Relaxed point defects in O3ScZnCu (R3m)

Each is one defect in a periodic cell, named by the atoms that it adds and removes. Nearby atoms may have rearranged, and its site needn't be the most stable one. Unless it was free, the lattice is the bulk crystal's, which may come from another functional.

Cu in place of one O atom (Cu10O26Sc9Zn9, charge -4, atomic moments summing to 0.8 μB), loosely relaxed in r2SCAN:
54
Lattice="-1.6108 4.6498 -8.2815 -3.2215 3.7199 8.2815 4.8323 8.3697 0" pbc="T T T"
O -1.614 6.473 -6.264
O 0.112 9.245 -6.217
O 1.647 12.112 -6.249
Zn 1.703 12.141 -4.277
Zn 0.082 4.042 -4.214
Zn -1.293 6.424 -4.212
Zn 0.027 9.23 -4.209
O 1.726 8.406 -3.78
O 0.049 11.187 -3.788
O 3.305 11.168 -3.804
O 1.659 14.015 -3.805
O -1.606 8.37 -3.708
Cu 0.413 5.814 -2.693
Cu 0.135 11.243 -1.957
Cu 1.468 7.928 -1.897
Cu 3.333 11.171 -1.913
Cu 1.661 14.048 -1.914
Cu 1.036 3.625 -1.814
Cu -1.168 7.46 -1.811
Cu -0.98 5.024 -1.214
O 0.032 11.181 -0.15
O 1.58 2.789 -0.048
O 3.211 5.627 -0.028
O -1.628 8.342 -0.042
O 1.643 8.341 -0.028
O 3.213 11.11 -0.04
O 1.571 13.974 -0.038
O 0.007 5.591 0.382
Sc -3.201 9.313 0.93
Sc 0.007 9.283 0.855
Sc -1.623 12.106 0.856
Sc 1.618 12.096 0.936
Sc 3.226 9.3 0.98
Sc 0.001 14.887 0.98
Sc 0.033 3.698 1.092
Sc 1.614 6.516 1.089
Sc -1.614 6.55 1.111
O 1.592 10.245 1.942
O -1.535 10.275 1.861
O 0.003 12.998 1.939
O -3.261 7.463 2.021
O -1.714 4.587 2.052
O 0.011 7.57 2.07
Zn -1.656 10.21 3.789
Zn 1.667 10.261 3.896
Zn 0.059 13.054 3.896
Zn -1.555 4.681 4.06
Zn -0.047 7.496 4.076
O 0.083 9.38 4.502
O -1.61 6.512 4.568
O 1.623 12.095 4.57
Cu -0.433 9.395 6.385
Cu 1.534 12.037 6.399
O 1.607 12.089 8.217

Cu in place of one Sc atom (Cu10O27Sc8Zn9, charge -1, atomic moments summing to 1 μB), loosely relaxed in r2SCAN:
54
Lattice="-1.6108 4.6498 -8.2815 -3.2215 3.7199 8.2815 4.8323 8.3697 0" pbc="T T T"
O -1.581 6.479 -6.272
O -0.01 9.291 -6.224
O 1.601 12.086 -6.244
Zn -1.573 6.501 -4.337
Zn -0.01 9.286 -4.274
Zn 1.622 12.088 -4.296
O 0.021 5.581 -3.664
O 0.006 11.156 -3.677
O 3.242 11.168 -3.688
O 1.64 13.951 -3.689
O -1.616 8.351 -3.649
O 1.617 8.398 -3.644
Cu 0.001 5.574 -1.827
Cu -1.671 8.405 -1.797
Cu 1.604 8.399 -1.806
Cu 0.019 11.167 -1.832
Cu 3.241 11.176 -1.846
Cu 1.642 13.956 -1.846
O 4.671 8.281 -0.112
O -1.603 2.801 -0.026
O -3.211 5.584 -0.027
O -0.009 5.58 -0.009
O 3.194 5.562 0.01
O -1.662 8.426 0.022
O 1.578 8.363 0.011
O -3.2 11.107 0.01
O 0.017 11.173 -0.013
Sc 0.029 3.68 0.986
Sc 1.595 6.503 1.006
Sc -1.636 6.556 0.991
Cu -3.229 9.299 1.007
Sc -0.036 9.323 1.037
Sc 3.256 9.288 0.957
Sc -1.612 12.051 1.034
Sc 1.629 12.101 1.007
Sc 0.006 14.917 0.956
O -1.592 4.66 2.029
O -3.238 7.469 2.013
O 1.643 10.237 2.02
O 0.021 13.046 2.019
O -0.016 7.44 2.056
O -1.432 10.338 2.138
Zn -3.208 7.461 3.945
Zn -1.597 4.647 3.974
Zn -0.01 7.429 4.006
Zn -1.582 10.24 4.041
Zn 1.627 10.209 3.962
Zn -0.004 13.028 3.962
O 1.613 12.081 4.541
O -1.623 6.5 4.623
O 0.035 9.281 4.635
Cu 1.549 12.045 6.378
Cu -1.603 6.452 6.474
Cu 0.02 9.276 6.473

Zn in place of one O atom (Cu9O26Sc9Zn10, charge +4), loosely relaxed in r2SCAN:
54
Lattice="-1.6108 4.6498 -8.2815 -3.2215 3.7199 8.2815 4.8323 8.3697 0" pbc="T T T"
O -1.572 6.493 -6.286
O 0.021 9.269 -6.269
O 1.658 12.111 -6.27
Zn -1.857 6.676 -4.443
Zn 0.019 9.337 -4.325
Zn 1.583 12.091 -4.332
O -1.614 8.415 -3.71
O 1.645 8.417 -3.719
O 3.174 11.142 -3.689
O -0.005 11.171 -3.686
O 1.659 13.933 -3.663
Cu -1.728 8.455 -1.895
Cu 1.937 8.501 -1.907
Cu 3.166 11.03 -1.864
Cu 0.038 11.157 -1.853
Cu 1.747 13.904 -1.84
Cu -0.665 4.783 -1.671
Zn 0.146 7.188 -1.255
O -1.584 2.787 -0.054
O 0.015 5.646 -0.093
O -1.538 8.319 -0.09
O 1.582 8.308 -0.096
O -3.154 5.594 -0.032
O 3.184 5.621 -0.034
O 0.032 11.133 -0.041
Sc -3.217 9.307 0.9
Sc -1.597 12.101 0.874
Sc 0.006 14.881 0.893
Sc 0.031 3.705 1.011
Sc 0.028 9.325 1.035
Sc 3.24 9.286 0.951
Sc 1.623 12.086 0.968
Sc -1.623 6.508 1.119
Sc 1.673 6.492 1.159
O 0.007 13.033 1.944
O -1.577 4.642 2.027
O -3.233 7.495 2.009
O 0.016 7.453 2.044
O -1.631 10.223 1.97
O 1.649 10.21 2.021
Zn -1.325 10.414 3.804
Zn -3.291 7.24 3.873
Zn 0.04 13.034 3.857
Zn -1.636 4.709 3.974
Zn 0.013 7.468 4.007
Zn 1.641 10.224 3.981
O -1.649 6.589 4.572
O -0.004 9.328 4.608
O 1.612 12.099 4.557
Cu -1.734 6.625 6.398
Cu -0.049 9.387 6.439
Cu 1.556 12.134 6.388
O -3.219 3.738 8.195
O -1.633 6.524 8.204

Zn in place of one O atom (Cu9O26Sc9Zn10, charge -2), relaxed in r2SCAN:
54
Lattice="-1.6108 4.6498 -8.2815 -3.2215 3.7199 8.2815 4.8323 8.3697 0" pbc="T T T"
O -1.695 6.613 -6.301
O -0.012 9.313 -6.275
O 1.606 12.177 -6.249
Zn 1.238 6.339 -4.27
Zn -1.374 6.495 -4.264
Zn -0.05 9.279 -4.298
Zn 3.165 9.34 -4.262
Zn 1.653 12.145 -4.264
Zn 0.044 3.945 -4.229
O 1.622 14.038 -3.785
O 1.566 8.304 -3.724
O -1.685 8.419 -3.708
O 0.004 11.185 -3.742
O 3.253 11.209 -3.723
Cu 1.125 4.719 -2.256
Cu -0.946 3.458 -1.881
Cu 1.473 8.217 -1.876
Cu -0.09 11.176 -1.907
Cu 1.655 14.101 -1.899
Zn -0.695 6.036 -1.813
Cu -1.712 8.373 -1.816
O 3.178 11.179 -0.151
O -0.049 11.205 -0.091
O 3.207 5.65 -0.006
O -1.672 8.424 0.049
O 1.574 8.38 -0.049
O -3.169 11.104 0.006
O 1.558 14.032 -0.043
O -0.014 5.758 0.135
Sc -0.02 3.771 0.817
Sc 3.214 9.373 0.921
Sc 1.596 12.132 0.859
Sc -0.031 9.349 0.972
Sc -1.62 12.125 1.016
Sc -0.019 14.923 1.04
Sc -1.635 6.568 1.092
Sc 1.582 6.576 1.086
Sc -3.238 9.356 1.151
O -1.663 4.628 1.917
O 1.597 10.296 1.944
O -1.548 10.307 2.036
O -0.001 13.042 2.021
O -3.258 7.433 2.079
O -0.021 7.56 2.1
Zn -1.678 4.541 3.842
Zn 1.581 10.246 3.898
Zn -0.075 7.491 4.075
O -1.56 6.324 4.548
O -0.039 9.398 4.601
O 1.551 12.079 4.604
Cu -1.526 6.168 6.441
Cu 0.053 9.458 6.448
Cu 1.699 12.086 6.446
O -3.199 3.759 8.274

Zn in place of one O atom (Cu9O26Sc9Zn10, charge -4), loosely relaxed in r2SCAN:
54
Lattice="-1.6108 4.6498 -8.2815 -3.2215 3.7199 8.2815 4.8323 8.3697 0" pbc="T T T"
O -1.644 6.478 -6.294
O 0.185 9.19 -6.204
O 1.66 12.12 -6.241
Zn -1.634 6.508 -4.346
Zn 0.024 9.225 -4.255
Zn 1.654 12.114 -4.251
O -0.012 11.157 -3.777
O -1.642 8.407 -3.708
O 1.68 8.408 -3.674
O 3.201 11.1 -3.719
O 1.552 13.963 -3.726
Zn 0.078 5.62 -3.104
Cu 0.001 11.167 -1.955
Cu -1.178 3.509 -1.863
Cu -2.386 5.597 -1.864
Cu -1.201 7.654 -1.861
Cu 1.216 7.645 -1.843
Cu -0.006 5.58 -1.028
O -0.001 11.163 -0.155
O -1.661 8.393 -0.057
O 3.208 11.099 -0.079
O 1.553 13.974 -0.073
O 1.646 8.379 -0.041
O 0 5.582 0.79
Sc -3.205 9.311 0.947
Sc 0.005 9.29 0.889
Sc 3.196 9.303 0.923
Sc -1.618 12.1 0.891
Sc 1.608 12.091 0.882
Sc -0.01 14.858 0.928
Sc -0.015 3.631 0.985
Sc -1.695 6.545 0.99
Sc 1.679 6.552 1.075
O -1.558 10.261 1.918
O -1.806 4.537 2.049
O -3.269 7.433 1.992
O 1.589 10.248 1.951
O 0.004 12.991 1.954
O -0.006 7.656 2.076
Zn -3.237 7.414 3.939
Zn 1.613 10.226 3.918
Zn -1.519 10.29 3.852
Zn 0 13.022 3.922
Zn -1.618 4.644 3.984
Zn -0.059 7.504 4.025
O -1.593 6.461 4.572
O 0.063 9.347 4.6
O 1.591 12.075 4.58
Cu -2.026 7.225 6.42
Cu -0.823 9.319 6.442
Cu 1.592 12.074 6.399
O -1.617 6.459 8.225
O 0.027 9.33 8.243
O 1.612 12.091 8.208

Zn in place of one O atom (Cu9O26Sc9Zn10, charge -3, atomic moments summing to 0.8 μB), relaxed in r2SCAN:
54
Lattice="-1.6108 4.6498 -8.2815 -3.2215 3.7199 8.2815 4.8323 8.3697 0" pbc="T T T"
O -1.72 6.603 -6.325
O -0.01 9.318 -6.277
O 1.585 12.175 -6.262
Zn -1.362 6.45 -4.304
Zn -0.015 9.284 -4.286
Zn 1.652 12.144 -4.27
Zn 0 4.03 -4.171
Zn 1.292 6.388 -4.244
Zn 3.175 9.337 -4.239
O 1.624 14.038 -3.776
O 1.59 8.35 -3.73
O -1.66 8.402 -3.715
O -0.007 11.197 -3.738
O 3.233 11.196 -3.725
Cu 1.126 4.93 -2.216
Cu -0.914 3.544 -1.882
Cu 1.296 7.579 -1.882
Cu -0.119 11.23 -1.909
Cu 1.625 14.103 -1.886
Zn -0.739 6.086 -1.798
Cu -1.71 8.382 -1.817
O 3.171 11.177 -0.174
O 1.569 8.381 -0.084
O -0.06 11.208 -0.096
O -3.27 5.673 -0.022
O -4.8 8.393 -0.007
O -3.17 11.107 0.011
O -1.57 13.998 0.009
O -1.689 8.413 0.054
O -0.075 5.718 0.203
Sc -0.031 3.76 0.819
Sc 1.596 12.129 0.849
Sc -0.021 9.332 0.934
Sc 3.193 9.355 0.863
Sc 1.582 6.572 1.004
Sc -1.62 12.124 1.041
Sc -0.017 14.92 1.078
Sc -1.642 6.563 1.153
Sc -3.238 9.356 1.165
O -1.69 4.603 1.949
O 1.601 10.29 1.909
O -1.537 10.292 2.033
O 0.018 13.024 2.025
O -3.262 7.444 2.108
O -0.005 7.563 2.083
Zn -1.646 4.58 3.88
Zn 1.629 10.277 3.851
Zn -0.065 7.518 4.058
O -1.571 6.383 4.527
O 0.052 9.404 4.559
O 1.584 12.089 4.609
Cu -1.584 6.312 6.427
Cu 0.115 9.482 6.438
Cu 1.73 12.046 6.448

Sc in place of one O atom (Cu9O26Sc10Zn9, charge +1), loosely relaxed in r2SCAN:
54
Lattice="-1.6108 4.6498 -8.2815 -3.2215 3.7199 8.2815 4.8323 8.3697 0" pbc="T T T"
O -0.076 9.295 -6.37
O 1.568 12.057 -6.332
O -1.604 6.519 -6.233
Zn -0.043 9.274 -4.398
Zn 1.64 12.036 -4.346
Zn 1.301 6.33 -4.128
Zn -1.331 6.373 -4.14
O 3.203 11.022 -3.823
O 0.036 11.114 -3.692
O 1.72 13.91 -3.728
O 1.447 8.288 -3.436
O -1.482 8.324 -3.332
Cu -0.015 5.137 -2.264
Cu -1.378 2.861 -1.935
Cu 1.703 13.847 -1.884
Cu 2.243 9.136 -1.831
Cu -2.29 9.372 -1.78
Cu 0.037 11.064 -1.842
Sc -0.086 7.764 -1.649
O -0.04 5.998 -0.454
O 1.464 8.389 -0.175
O -1.51 8.396 -0.144
O 3.185 11.07 -0.074
O 1.617 13.92 -0.053
O -4.81 8.349 -0.015
O -3.141 11.027 -0.041
O 0.002 11.095 -0.009
Sc 0.022 3.598 0.82
Sc 1.612 6.508 0.896
Sc -1.615 6.484 0.997
Sc 3.233 9.28 1.011
Sc -1.611 12.047 0.966
Sc 1.621 12.058 0.965
Sc 0.004 14.833 0.992
Sc -3.215 9.266 1.073
Sc -0.005 9.322 1.188
O -1.508 4.592 1.909
O 0.019 7.384 1.984
O -0.013 12.956 2.013
O -3.181 7.397 2.054
O -1.638 10.21 2.135
O 1.648 10.205 2.054
Zn -1.519 4.443 3.897
Zn -0.009 7.355 3.987
Zn 1.626 10.122 4.047
Zn -0.052 12.851 3.982
Zn -3.14 7.367 4.114
O -1.493 6.259 4.521
O -0.086 9.257 4.531
O 1.635 12.005 4.583
Cu -2.012 6.807 6.389
Cu -0.09 9.181 6.377
Cu 1.622 12.159 6.433
O 0.005 9.255 8.207

Sc in place of one O atom (Cu9O26Sc10Zn9, charge +3), loosely relaxed in r2SCAN:
54
Lattice="-1.6108 4.6498 -8.2815 -3.2215 3.7199 8.2815 4.8323 8.3697 0" pbc="T T T"
O -0.05 9.315 -6.308
O 1.572 12.081 -6.312
O -1.584 6.491 -6.202
Zn 0.002 9.266 -4.356
Zn 1.604 12.041 -4.328
Zn -1.401 6.293 -4.169
Zn 1.397 6.311 -4.179
O 0.006 11.097 -3.674
O 3.24 11.115 -3.732
O 1.67 13.903 -3.708
O -1.432 8.199 -3.42
O 1.446 8.209 -3.436
Cu 0.009 5.126 -2.268
Cu -2.387 8.868 -1.866
Cu 2.388 8.867 -1.855
Cu 3.307 11.184 -1.889
Cu 1.641 13.883 -1.868
Cu 0 11.117 -1.831
Sc -0.002 7.742 -1.586
O -0.005 5.945 -0.476
O -1.49 8.389 -0.172
O 1.478 8.39 -0.183
O -1.58 2.781 -0.056
O -0.009 11.12 0
O 1.615 13.934 -0.042
Sc 1.625 6.503 0.944
Sc 0.008 3.613 1.037
Sc -1.62 6.495 0.982
Sc -3.217 9.292 0.987
Sc 3.228 9.293 1.016
Sc -1.615 12.087 0.962
Sc 1.61 12.084 0.965
Sc -0.009 14.853 0.967
Sc -0.011 9.345 1.182
O -1.535 4.649 1.989
O -3.19 7.443 1.987
O 0.008 7.395 1.981
O 1.647 10.226 2.032
O -0.024 12.996 2.027
O -1.672 10.226 2.092
Zn -1.581 4.573 3.951
Zn 0.01 7.377 3.962
Zn -3.222 7.531 3.956
Zn 1.63 10.157 4.015
Zn -0.031 12.938 3.974
O -1.633 6.456 4.537
O -0.049 9.26 4.539
O 1.622 12.038 4.583
Cu -1.69 6.528 6.375
Cu -0.033 9.236 6.382
Cu 1.615 12.106 6.421
O -1.635 6.5 8.207
O -0.003 9.281 8.209
O 1.607 12.094 8.238

Sc in place of one O atom (Cu9O26Sc10Zn9, charge +5), loosely relaxed in r2SCAN:
54
Lattice="-1.6108 4.6498 -8.2815 -3.2215 3.7199 8.2815 4.8323 8.3697 0" pbc="T T T"
O -0.046 9.32 -6.307
O 1.581 12.102 -6.326
O -1.593 6.476 -6.236
Zn -1.851 6.58 -4.362
Zn 0.001 9.293 -4.372
Zn 1.57 12.033 -4.374
O 0 11.097 -3.667
O 3.197 11.139 -3.683
O 1.618 13.856 -3.661
O -1.386 8.169 -3.394
O 1.413 8.223 -3.396
Cu -2.442 8.767 -1.864
Cu 2.427 8.87 -1.845
Cu 0.018 11.141 -1.831
Cu 3.26 11.215 -1.848
Cu 1.618 13.852 -1.829
Cu 0.138 4.648 -1.739
Sc 0.009 7.742 -1.582
O -0.008 6.005 -0.467
O -1.489 8.401 -0.193
O 1.483 8.41 -0.199
O -1.588 2.816 -0.029
O 0.006 11.156 -0.009
O 1.619 13.937 -0.014
Sc -1.611 12.114 0.918
Sc -0.019 14.864 0.93
Sc -1.616 6.507 0.964
Sc 1.625 6.518 0.974
Sc -3.215 9.291 0.95
Sc 3.202 9.288 0.955
Sc 1.6 12.101 1.002
Sc 0.01 3.618 1.067
Sc 0.01 9.362 1.121
O -1.527 4.668 2.021
O 0 7.425 1.964
O -3.194 7.467 1.979
O -1.668 10.24 2.037
O 1.65 10.22 2.042
O -0.048 13.021 2.051
Zn -3.226 7.12 3.835
Zn 0.043 7.378 3.911
Zn -1.404 10.352 3.9
Zn -1.586 4.59 3.963
Zn 1.618 10.146 4.007
Zn -0.036 12.973 3.978
O -1.582 6.465 4.569
O -0.033 9.225 4.566
O 1.612 12.04 4.563
Cu -1.605 6.489 6.396
Cu -0.055 9.223 6.396
Cu 1.605 12.089 6.398
O -1.64 6.508 8.212
O -0.022 9.304 8.209
O 1.61 12.102 8.208

Sc in place of one O atom (Cu9O26Sc10Zn9, charge -1), loosely relaxed in r2SCAN:
54
Lattice="-1.6108 4.6498 -8.2815 -3.2215 3.7199 8.2815 4.8323 8.3697 0" pbc="T T T"
O 0.003 9.292 -6.28
O 1.516 12.052 -6.259
O -1.675 6.454 -6.159
Zn -0.014 9.176 -4.289
Zn 1.475 12.02 -4.338
Zn -0.103 3.995 -4.061
Zn -1.404 6.284 -4.096
Sc 1.346 6.311 -3.995
Zn 3.304 9.49 -3.96
O 1.774 8.286 -3.93
O -1.64 8.272 -3.726
O -0.078 11.063 -3.68
O 3.119 11.283 -3.628
O 1.679 13.817 -3.628
Cu -0.082 5.535 -1.97
Cu -0.029 11.105 -1.85
Cu -1.524 3.075 -1.774
Cu -2.958 5.551 -1.775
Cu -1.379 7.807 -1.81
Cu 1.1 7.647 -1.718
O 1.517 2.725 0.004
O -1.716 8.315 0.024
O 4.763 8.34 0.038
O 1.605 8.441 -0.015
O -0.052 11.131 -0.033
O 3.212 11.11 0.025
O -1.556 13.93 -0.015
O 1.566 13.994 0.032
O -0.197 5.5 0.135
Sc -0.058 9.191 0.838
Sc -1.736 12.103 0.807
Sc 1.629 12.118 0.842
Sc 1.523 6.469 0.868
Sc -3.302 9.263 1.04
Sc -0.054 3.692 1.109
Sc 3.169 9.278 1.073
Sc -0.053 14.863 1.088
Sc -1.668 6.491 1.167
O 0.002 7.453 2.03
O -1.747 4.567 2.069
O -3.315 7.444 2.145
O -1.621 10.223 2.096
O 1.498 10.276 2.096
O -0.007 12.942 2.073
Zn -0.049 11.185 2.913
Zn -1.571 4.641 4.038
Zn -0.087 7.401 4.024
Zn 1.783 10.142 4.219
O 0.017 9.37 4.43
O -1.714 6.486 4.541
O 1.599 12.044 4.663
Cu -2.045 7.064 6.459
Cu 1.577 12.039 6.505
Cu -0.861 9.239 6.559

Sc in place of one O atom (Cu9O26Sc10Zn9, charge -3), loosely relaxed in r2SCAN:
54
Lattice="-1.6108 4.6498 -8.2815 -3.2215 3.7199 8.2815 4.8323 8.3697 0" pbc="T T T"
O 0.008 7.466 -8.127
O 1.628 12.116 -6.282
O 0.069 9.396 -6.205
O -1.686 6.607 -6.144
Zn 0.009 9.446 -4.273
Zn 1.727 12.167 -4.302
Zn -1.279 6.459 -4.072
Zn 1.282 6.451 -4.124
Zn 3.062 9.117 -4.051
O 3.355 11.05 -3.96
Sc 0.043 4.031 -3.926
O 1.643 14.032 -3.819
O 0.023 11.323 -3.721
O -1.476 8.415 -3.605
O 1.464 8.382 -3.595
Cu -2.479 5.657 -1.891
Cu -0.018 5.665 -1.89
Cu 0.01 11.323 -1.894
Cu -1.222 3.576 -1.665
Cu -1.28 7.811 -1.7
Cu 1.23 7.777 -1.698
Cu 1.208 3.559 -1.574
O -0.032 11.237 -0.089
O 1.547 14.027 -0.05
O 0.04 0.145 0.032
O -1.593 2.79 0.037
O 1.638 8.53 0.021
O -1.694 8.569 0.063
O -0.018 5.558 0.271
Sc -1.582 6.637 0.762
Sc 1.616 12.098 0.788
Sc -0.068 14.989 0.801
Sc 1.594 6.593 0.902
Sc -0.011 9.385 1.018
Sc -1.615 12.168 1.028
Sc 0.008 3.755 1.128
Sc 3.21 9.379 1.1
Sc -3.188 9.426 1.291
O -0.003 7.55 1.993
O 1.579 10.37 2.009
O 0.055 13.061 2.046
O -1.756 4.687 2.106
O -3.239 7.428 2.116
O -1.493 10.399 2.082
Zn -3.272 5.616 2.905
Zn -0.037 7.57 3.957
Zn 1.613 10.23 3.976
Zn -1.45 4.553 4.215
O -1.64 6.479 4.395
O -0.031 9.42 4.513
O 1.623 12.132 4.654
Cu -0.775 9.361 6.403
Cu 1.656 12.22 6.499
O 0.035 9.339 8.224

Sc in place of one O atom (Cu9O26Sc10Zn9, charge +2, atomic moments summing to 0.7 μB), loosely relaxed in r2SCAN:
54
Lattice="-1.6108 4.6498 -8.2815 -3.2215 3.7199 8.2815 4.8323 8.3697 0" pbc="T T T"
O -0.053 9.325 -6.309
O 1.564 12.08 -6.333
O -1.593 6.48 -6.2
Zn -0.004 9.275 -4.346
Zn 1.615 12.042 -4.345
Zn -1.363 6.298 -4.155
Zn 1.36 6.302 -4.16
O 3.234 11.108 -3.76
O 0.016 11.115 -3.679
O 1.688 13.905 -3.719
O -1.423 8.205 -3.393
O 1.444 8.215 -3.426
Cu 0.006 5.12 -2.269
Cu -2.413 8.918 -1.854
Cu 3.345 11.194 -1.9
Cu 1.656 13.869 -1.878
Cu 2.387 8.917 -1.846
Cu 0.002 11.121 -1.83
Sc -0.015 7.745 -1.63
O -0.013 5.964 -0.481
O -1.499 8.39 -0.17
O 1.474 8.39 -0.184
O -1.58 2.786 -0.051
O -0.01 11.123 0.004
O 1.612 13.926 -0.047
Sc 1.612 6.502 0.922
Sc 0.006 3.598 1.047
Sc -1.618 6.493 0.972
Sc -3.215 9.284 0.993
Sc 3.221 9.289 0.983
Sc -1.618 12.076 0.975
Sc 1.609 12.078 0.977
Sc -0.005 14.851 0.976
Sc -0.015 9.338 1.173
O -1.54 4.647 1.98
O -3.188 7.433 1.986
O 0.007 7.395 1.974
O 1.645 10.214 2.027
O -0.025 12.993 2.031
O -1.666 10.214 2.102
Zn -1.562 4.569 3.967
Zn 0.007 7.374 3.962
Zn -3.206 7.517 3.985
Zn 1.635 10.148 4.017
Zn -0.043 12.926 3.997
O -1.611 6.443 4.531
O -0.055 9.263 4.534
O 1.624 12.025 4.56
Cu -1.71 6.568 6.392
Cu -0.04 9.219 6.379
Cu 1.61 12.117 6.409
O -1.627 6.496 8.242
O -0.003 9.271 8.21
O 1.61 12.083 8.239

Sc in place of one O atom (Cu9O26Sc10Zn9, charge -2, atomic moments summing to 0.7 μB), loosely relaxed in r2SCAN:
54
Lattice="-1.6108 4.6498 -8.2815 -3.2215 3.7199 8.2815 4.8323 8.3697 0" pbc="T T T"
O 0.012 7.469 -8.183
O -1.635 6.599 -6.158
O 0.047 9.352 -6.188
O 1.653 12.123 -6.239
Zn -0.005 9.436 -4.261
Zn 1.72 12.165 -4.25
Zn 1.293 6.431 -4.127
Zn -1.309 6.473 -4.09
Sc 0.001 4.014 -3.955
Zn 3.057 9.112 -4.048
O 3.34 11.028 -3.953
O 1.647 14.039 -3.816
O 0.012 11.306 -3.709
O -1.493 8.409 -3.611
O 1.456 8.351 -3.594
Cu 0.013 5.716 -1.963
Cu -2.455 5.691 -1.886
Cu -0.015 11.264 -1.882
Cu -1.295 7.903 -1.727
Cu 1.364 8.04 -1.718
Cu -1.199 3.626 -1.644
O -0.053 11.197 -0.073
O 1.538 14.026 -0.054
O 0.016 0.126 0.014
O -1.59 2.77 0.024
O 3.192 5.627 -0.029
O 1.609 8.445 0.077
O -1.648 8.53 0.055
O 0.054 5.621 0.197
Sc -1.569 6.603 0.76
Sc 1.607 12.083 0.752
Sc -0.083 14.97 0.8
Sc -1.622 12.146 1.024
Sc 0.014 3.766 1.073
Sc 1.601 6.578 1.065
Sc -0.019 9.367 1.089
Sc 3.219 9.379 1.118
Sc -3.206 9.406 1.166
O 1.587 10.364 2.006
O 0.044 13.049 2.033
O -1.731 4.703 2.062
O -3.24 7.433 2.112
O -0.031 7.522 2.059
O -1.564 10.358 2.1
Zn -3.276 5.59 2.867
Zn -0.065 7.568 4.032
Zn 1.621 10.229 3.979
Zn -1.465 4.565 4.216
O -1.667 6.479 4.471
O -0.035 9.441 4.521
O 1.617 12.127 4.634
Cu -0.679 9.41 6.42
Cu 1.617 12.187 6.48
Cu -1.962 7.311 6.631

Sc in place of one Cu atom (Cu8O27Sc10Zn9, charge +1, atomic moments summing to 0.8 μB), loosely relaxed in r2SCAN:
54
Lattice="-1.6108 4.6498 -8.2815 -3.2215 3.7199 8.2815 4.8323 8.3697 0" pbc="T T T"
O -0.003 7.451 -8.257
O 1.617 12.084 -6.273
O -1.595 6.487 -6.209
O 0.024 9.333 -6.231
Zn -1.606 6.508 -4.267
Zn 0.027 9.309 -4.266
Zn 1.616 12.082 -4.327
O -1.583 8.365 -3.681
O 1.642 8.372 -3.675
O 0.033 11.162 -3.662
O 1.594 13.942 -3.69
O -0.002 5.53 -3.578
O 3.255 11.216 -3.638
Cu 1.488 14.021 -1.85
Sc -0.689 4.906 -1.802
Cu -1.621 8.358 -1.834
Cu 1.696 8.472 -1.838
Cu 3.194 10.754 -1.822
Cu 0.029 11.167 -1.825
O -0.011 5.539 -0.06
O -1.559 2.838 -0.027
O -3.199 5.577 -0.034
O -1.598 8.376 -0.009
O 1.629 8.389 -0.022
O 0.011 11.167 -0.004
Sc -1.603 6.526 1.025
Sc 1.629 6.513 0.961
Sc -3.204 9.309 0.981
Sc 0.007 9.308 1.006
Sc 3.236 9.306 1.004
Sc -1.599 12.084 1.011
Sc 1.625 12.101 1.006
Sc 0.004 14.884 0.972
Sc 0.034 3.7 1.141
O -3.213 7.441 2.016
O 0.024 7.426 2.013
O 1.633 10.241 2.021
O 0.017 13.042 2.026
O -1.603 4.663 2.055
O -1.605 10.225 2.063
Zn -3.138 7.386 3.921
Zn -1.594 4.638 4.017
Zn 0.042 7.431 3.977
Zn -1.621 10.216 4.029
Zn 1.594 10.246 3.972
Zn 0.013 13.049 3.969
O -1.558 6.495 4.611
O 0.007 9.288 4.599
O 1.607 12.1 4.599
Cu 0.082 9.264 6.437
Cu 1.58 12.143 6.44
Cu -1.661 6.523 6.469
O -3.216 3.735 8.26
O 0.014 9.293 8.254
